Relaxed point defects in Ti2Ge3Si (Pmma)

Each is one defect in a periodic cell, named by the atoms that it adds and removes. Nearby atoms may have rearranged, and its site needn't be the most stable one. Unless it was free, the lattice is the bulk crystal's, which may come from another functional.

Zn in place of one Ge atom (Ge47Si16Ti32Zn), relaxed in r2SCAN:
96
Lattice="7.2783 -7.2206 0 14.5567 0 0 29.1133 0 14.2516" pbc="T T T"
Ge 9.995 -5.411 0.859
Ge 13.648 -5.414 0.895
Ge 17.289 -5.414 0.895
Ge 20.944 -5.411 0.859
Ge 6.37 -1.804 0.895
Ge 10.011 -1.803 0.895
Ge 13.665 -1.806 0.86
Ge 17.273 -1.806 0.86
Ti 11.824 -7.219 1.524
Ti 15.469 -7.219 1.536
Ti 19.114 -7.219 1.523
Ti 22.747 -7.219 1.528
Ti 8.191 -3.602 1.54
Ti 11.83 -3.609 1.53
Ti 15.469 -3.616 1.541
Ti 19.108 -3.609 1.53
Ge 17.292 -7.219 3.565
Ge 20.93 -7.219 3.562
Ge 24.565 -7.219 3.562
Ge 28.203 -7.219 3.565
Si 15.469 -5.413 3.562
Si 19.112 -5.416 3.558
Si 22.747 -5.414 3.562
Si 26.383 -5.416 3.558
Ge 13.648 -3.607 3.567
Ge 17.29 -3.607 3.567
Ge 20.926 -3.611 3.566
Ge 24.568 -3.611 3.566
Si 11.834 -1.802 3.558
Si 15.469 -1.803 3.562
Si 19.104 -1.802 3.558
Si 22.747 -1.804 3.562
Ti 17.292 -5.419 5.593
Ti 20.928 -5.416 5.595
Ti 24.567 -5.416 5.595
Ti 28.202 -5.419 5.593
Ti 13.649 -1.801 5.595
Ti 17.289 -1.802 5.595
Ti 20.923 -1.798 5.593
Ti 24.571 -1.798 5.593
Ge 30.026 -7.219 6.239
Ge 19.108 -3.609 6.233
Ge 26.387 -3.609 6.234
Ge 22.748 -7.219 6.273
Ge 26.369 -7.219 6.268
Ge 33.682 -7.219 6.267
Ge 22.747 -3.608 6.251
Ge 30.025 -3.609 6.252
Ge 28.207 -7.219 8.013
Ge 31.845 -7.219 8.013
Ge 20.919 -3.602 8.015
Ge 24.576 -3.602 8.014
Ge 28.198 -3.616 8.016
Ge 31.854 -3.616 8.014
Ge 24.542 -7.219 8.094
Ge 35.51 -7.219 8.093
Ti 37.304 -5.372 8.623
Ti 30.026 -1.846 8.624
Ti 26.39 -5.417 8.659
Ti 30.026 -5.418 8.656
Ti 33.662 -5.417 8.659
Ti 22.748 -1.8 8.656
Ti 26.384 -1.801 8.659
Ti 33.669 -1.801 8.659
Ge 30.026 -7.219 10.688
Ge 33.658 -7.219 10.693
Zn 37.304 -7.219 10.69
Ge 40.95 -7.219 10.692
Si 28.206 -5.413 10.695
Si 31.845 -5.412 10.695
Si 35.517 -5.449 10.694
Si 39.091 -5.449 10.694
Ge 26.387 -3.609 10.688
Ge 30.026 -3.609 10.68
Ge 33.665 -3.609 10.688
Ge 37.304 -3.608 10.679
Si 24.567 -1.806 10.695
Si 28.239 -1.769 10.694
Si 31.812 -1.769 10.694
Si 35.484 -1.806 10.695
Ti 42.767 -7.22 12.723
Ti 46.398 -7.219 12.723
Ti 31.842 -3.609 12.721
Ti 35.488 -3.609 12.721
Ti 39.12 -3.609 12.721
Ti 42.766 -3.609 12.721
Ti 35.433 -7.219 12.76
Ti 39.175 -7.219 12.76
Ge 37.304 -5.456 13.276
Ge 30.026 -1.762 13.276
Ge 33.654 -5.404 13.366
Ge 40.954 -5.404 13.366
Ge 44.582 -5.409 13.371
Ge 33.676 -1.814 13.367
Ge 37.304 -1.809 13.371
Ge 40.932 -1.814 13.366

Zn in place of one Si atom (Ge48Si15Ti32Zn), relaxed in r2SCAN:
96
Lattice="7.2783 -7.2206 0 14.5567 0 0 29.1133 0 14.2516" pbc="T T T"
Ge 9.981 -5.415 0.949
Ge 13.647 -5.415 0.886
Ge 17.286 -5.415 0.886
Ge 20.952 -5.415 0.949
Ge 6.357 -1.793 0.886
Ge 10.019 -1.793 0.886
Ge 13.636 -1.817 0.886
Ge 17.297 -1.817 0.886
Ti 11.829 -7.217 1.534
Ti 15.466 -7.215 1.533
Ti 19.104 -7.217 1.534
Ti 8.188 -3.552 1.484
Ti 11.829 -3.614 1.534
Ti 15.466 -3.615 1.533
Ti 19.104 -3.614 1.534
Ti 15.466 -0.058 1.484
Ge 20.932 -7.211 3.567
Ge 24.557 -7.211 3.567
Si 15.466 -5.415 3.563
Si 19.105 -5.415 3.567
Zn 22.745 -5.415 3.565
Si 26.385 -5.415 3.567
Ge 13.649 -3.61 3.569
Ge 17.284 -3.61 3.569
Ge 20.932 -3.62 3.567
Ge 24.557 -3.62 3.567
Si 11.827 -1.805 3.563
Si 15.466 -1.799 3.551
Si 19.106 -1.805 3.563
Si 22.745 -1.811 3.551
Ge 10.005 0 3.569
Ge 20.928 0 3.569
Ti 17.281 -5.415 5.601
Ti 20.856 -5.415 5.649
Ti 24.633 -5.415 5.649
Ti 28.209 -5.415 5.601
Ti 13.651 -1.804 5.599
Ti 17.282 -1.804 5.599
Ti 20.93 -1.806 5.599
Ti 24.56 -1.806 5.599
Ge 22.745 -7.175 6.166
Ge 22.745 -3.656 6.166
Ge 19.091 -3.598 6.243
Ge 26.398 -3.598 6.243
Ge 30.023 -3.605 6.245
Ge 19.12 -0.013 6.243
Ge 22.745 -0.006 6.245
Ge 26.37 -0.013 6.243
Ge 20.938 -3.608 7.989
Ge 24.552 -3.608 7.989
Ge 28.204 -3.609 8.023
Ge 31.842 -3.609 8.023
Ge 17.273 -0.002 7.989
Ge 20.925 -0.001 8.023
Ge 24.564 -0.001 8.023
Ge 28.216 -0.002 7.989
Ti 26.38 -5.415 8.647
Ti 33.666 -5.415 8.647
Ti 30.023 -5.415 8.658
Ti 37.301 -5.415 8.651
Ti 22.745 -1.8 8.663
Ti 26.384 -1.805 8.653
Ti 30.023 -1.811 8.663
Ti 33.662 -1.805 8.653
Ge 33.666 -7.219 10.682
Ge 40.937 -7.219 10.682
Si 28.2 -5.415 10.688
Si 31.846 -5.415 10.688
Si 35.483 -5.415 10.684
Si 39.119 -5.415 10.684
Ge 26.38 -3.612 10.682
Ge 30.023 -3.611 10.688
Ge 33.666 -3.612 10.682
Ge 37.301 -3.61 10.686
Si 24.565 -1.806 10.69
Si 28.203 -1.804 10.69
Si 31.844 -1.804 10.69
Si 35.481 -1.806 10.69
Ge 22.745 0 10.688
Ge 30.023 0 10.686
Ti 42.756 -7.215 12.714
Ti 46.403 -7.215 12.714
Ti 31.847 -3.616 12.714
Ti 35.481 -3.611 12.715
Ti 39.122 -3.611 12.715
Ti 42.756 -3.616 12.714
Ti 28.203 0.001 12.715
Ti 31.843 0.001 12.715
Ge 33.678 -5.415 13.388
Ge 37.301 -5.415 13.386
Ge 40.925 -5.415 13.388
Ge 44.58 -5.415 13.365
Ge 30.023 -1.808 13.376
Ge 33.662 -1.805 13.355
Ge 37.301 -1.803 13.376
Ge 40.941 -1.805 13.355
